Relaxed crystal structures

Pb2OsBr6 (Fm-3m), relaxed in r2SCAN+rVV10:
{"group": "Fm-3m", "cell": {"a": 9.919}, "sites": [["Pb", "8c", 0.25, 0.25, 0.25], ["Os", "4a", 0, 0, 0], ["Br", "24e", 0.2479, 0, 0]]}
